Relaxed structures: Pt3In2 with Co on 4 of 12 Pt sites and Pb on 2 of 8 In sites

The cell and atoms relaxed within their starting symmetry. The learned potential PET-MAD chose the sites of any additives.

The crystal (Co4In6Pb2Pt8), relaxed in r2SCAN:
{"group": "Cmcm", "cell": {"a": 5.65, "b": 9.443, "c": 14.0}, "sites": [["Co", "8f", 0, 0.1479, 0.5728], ["In", "4c", 0, 0.0135, 0.25], ["In", "8f", 0, 0.3462, 0.0822], ["Pb", "4c", 0, 0.3054, 0.75], ["Pt", "16h", 0.2471, 0.0943, 0.0907]]}
